Relaxed structures from a DFT study of gaseous CoH(chd); name: (1,3-cyclohexadiene)hydridocobalt

They can include metastable forms and fragments. An ion may have rearranged or come apart. Learned potentials proposed many of the starting structures.

The neutral form of CoH(chd) (6 C, 1 Co and 9 H atoms, triplet), relaxed in ωB97X-D3(BJ):
16
pbc="F F F"
Co -1.349 -0.676 0.687
H -1.947 -2.075 0.286
C 0.32 -0.016 -1.4
C 1.211 -0.701 -0.327
C 0.754 -0.45 1.103
C 0.059 0.704 1.447
C -0.768 1.342 0.449
C -0.84 0.78 -0.82
H 0.933 0.678 -2.003
H -0.075 -0.763 -2.105
H 1.257 -1.786 -0.503
H 2.248 -0.332 -0.416
H 1.264 -1.015 1.888
H -0.026 1.011 2.494
H -1.469 2.125 0.752
H -1.572 1.172 -1.532

The cation of CoH(chd) (6 C, 1 Co and 9 H atoms, charge +1, doublet), relaxed in ωB97X-D3(BJ):
16
pbc="F F F"
Co -1.893 -0.291 0.49
H -0.418 -1.662 0.782
C 0.213 -0.137 -1.421
C 1.154 -0.666 -0.336
C 0.379 -0.868 0.97
C -0.263 0.422 1.437
C -0.689 1.348 0.464
C -0.77 0.875 -0.872
H 0.78 0.342 -2.238
H -0.337 -0.965 -1.906
H 1.628 -1.605 -0.654
H 1.961 0.06 -0.146
H 0.977 -1.322 1.772
H -0.267 0.685 2.5
H -1.122 2.31 0.758
H -1.332 1.472 -1.599

The anion of CoH(chd) (6 C, 1 Co and 9 H atoms, charge -1, quartet), relaxed in ωB97X-D3(BJ):
16
pbc="F F F"
Co 1.502 0.802 0.52
H 2.974 1.544 0.368
C -0.875 0.322 -1.184
C -0.183 -1.061 -1.055
C 0.678 -1.151 0.203
C 0.139 -0.593 1.421
C -0.494 0.661 1.305
C -0.53 1.241 -0.015
H -0.583 0.808 -2.133
H -1.976 0.169 -1.25
H 0.443 -1.26 -1.944
H -0.964 -1.855 -1.051
H 1.249 -2.084 0.304
H 0.349 -1.029 2.405
H -0.79 1.226 2.199
H -0.939 2.259 -0.092

The neutral form of Co(chd) (6 C, 1 Co and 8 H atoms, quartet), relaxed in ωB97X-D3(BJ):
15
pbc="F F F"
Co 1.633 0.315 0.777
C -0.6 1.103 -0.619
C -1.111 0.472 0.709
C -0.162 -0.591 1.269
C 0.506 -1.443 0.34
C 0.971 -0.868 -0.87
C 0.74 0.524 -1.079
H -0.515 2.197 -0.518
H -1.346 0.928 -1.415
H -2.094 0 0.532
H -1.281 1.252 1.468
H -0.434 -1.011 2.242
H 0.843 -2.441 0.637
H 1.667 -1.423 -1.508
H 1.183 0.987 -1.965

The cation of Co(chd) (6 C, 1 Co and 8 H atoms, charge +1, triplet), relaxed in ωB97X-D3(BJ):
15
pbc="F F F"
Co 1.566 0.602 0.562
C -0.455 1.142 -0.468
C -1.231 0.327 0.567
C -0.27 -0.621 1.26
C 0.654 -1.312 0.516
C 0.916 -0.918 -0.882
C 0.449 0.286 -1.337
H 0.165 1.924 0.09
H -1.099 1.787 -1.083
H -2.027 -0.265 0.079
H -1.722 0.994 1.289
H -0.446 -0.907 2.302
H 1.225 -2.138 0.952
H 1.558 -1.541 -1.51
H 0.718 0.64 -2.336

The anion of Co(chd) (6 C, 1 Co and 8 H atoms, charge -1, quintet), relaxed in ωB97X-D3(BJ):
15
pbc="F F F"
Co -1.916 -0.504 -0.242
C 0.327 1.045 0.892
C 0.537 1.127 -0.641
C -0.168 -0.013 -1.373
C -0.032 -1.337 -0.813
C -0.172 -1.435 0.587
C -0.448 -0.208 1.292
H 1.319 1.07 1.396
H -0.215 1.938 1.252
H 1.629 1.107 -0.858
H 0.172 2.096 -1.027
H -0.152 0.06 -2.469
H 0.021 -2.236 -1.438
H -0.237 -2.414 1.077
H -0.664 -0.297 2.365
